Relaxed crystal structures

Ca3Ir4Si4 (I-43m), relaxed in PBE:
{"group": "I-43m", "cell": {"a": 7.468}, "sites": [["Ca", "6b", 0, 0.5, 0.5], ["Ir", "8c", 0.1394, 0.1394, 0.1394], ["Si", "8c", 0.317, 0.317, 0.317]]}

Ca2Ir5B4 (Fmmm), relaxed in PBE:
{"group": "Fmmm", "cell": {"a": 5.528, "b": 9.881, "c": 11.313}, "sites": [["Ca", "8i", 0, 0, 0.1407], ["Ir", "4b", 0.5, 0, 0], ["Ir", "8e", 0.25, 0.25, 0], ["Ir", "8f", 0.25, 0.25, 0.25], ["B", "16m", 0, 0.3415, 0.1318]]}

Ca2Ir9B6 (R-3m), relaxed in PBE:
{"group": "R-3m", "cell": {"a": 9.842, "c": 8.547}, "sites": [["Ca", "6c", 0, 0, 0.2977], ["Ir", "9d", 0.5, 0, 0.5], ["Ir", "18h", 0.1644, 0.8356, 0.5025], ["B", "18f", 0.3336, 0, 0]]}

CaHfIr2 (Fm-3m), relaxed in PBE:
{"group": "Fm-3m", "cell": {"a": 6.631}, "sites": [["Ca", "4a", 0, 0, 0], ["Hf", "4b", 0.5, 0.5, 0.5], ["Ir", "8c", 0.25, 0.25, 0.25]]}

CaW7Ir2 (P4/mmm), relaxed in PBE:
{"group": "P4/mmm", "cell": {"a": 3.166, "c": 17.089}, "sites": [["Ca", "1a", 0, 0, 0], ["Ir", "2h", 0.5, 0.5, 0.1357], ["W", "2g", 0, 0, 0.2187], ["W", "2h", 0.5, 0.5, 0.3139], ["W", "2g", 0, 0, 0.4065], ["W", "1d", 0.5, 0.5, 0.5]]}

Ca2Ir6B (Fm-3m), relaxed in PBE:
{"group": "Fm-3m", "cell": {"a": 8.215}, "sites": [["Ca", "8c", 0.25, 0.25, 0.25], ["Ir", "24e", 0.2608, 0, 0], ["B", "4a", 0, 0, 0]]}

Mg2Ir6B (Fm-3m), relaxed in PBE:
{"group": "Fm-3m", "cell": {"a": 8.004}, "sites": [["Mg", "8c", 0.25, 0.25, 0.25], ["Ir", "24e", 0.2603, 0, 0], ["B", "4a", 0, 0, 0]]}

CaZrIr4 (F-43m), relaxed in PBE:
{"group": "F-43m", "cell": {"a": 7.485}, "sites": [["Ca", "4a", 0, 0, 0], ["Zr", "4c", 0.25, 0.25, 0.25], ["Ir", "16e", 0.6251, 0.6251, 0.6251]]}

CaLaIr7 (R-3m), relaxed in PBE:
{"group": "R-3m", "cell": {"a": 5.373, "c": 39.163}, "sites": [["La", "6c", 0, 0, 0.0527], ["Ca", "6c", 0, 0, 0.1494], ["Ir", "3b", 0, 0, 0.5], ["Ir", "6c", 0, 0, 0.2776], ["Ir", "6c", 0, 0, 0.389], ["Ir", "9e", 0.5, 0, 0], ["Ir", "18h", 0.4996, 0.5004, 0.1102]]}

CaY2Ir6 (I41/amd), relaxed in PBE:
{"group": "I4_1/amd", "origin": 1, "cell": {"a": 5.36, "c": 22.741}, "sites": [["Ca", "4a", 0, 0, 0], ["Y", "8e", 0, 0, 0.3312], ["Ir", "8c", 0, 0.25, 0.125], ["Ir", "16h", 0, 0.2467, 0.4569]]}

CaIr5B4 (Fmm2), relaxed in PBE:
{"group": "Fmm2", "cell": {"a": 5.555, "b": 9.77, "c": 11.105}, "sites": [["Ca", "4a", 0, 0, 0.127], ["Ir", "4a", 0, 0, 0.5062], ["Ir", "8b", 0.25, 0.25, 0.0121], ["Ir", "8b", 0.25, 0.25, 0.2626], ["B", "8c", 0, 0.3424, 0.1466], ["B", "8c", 0, 0.3348, 0.8815]]}
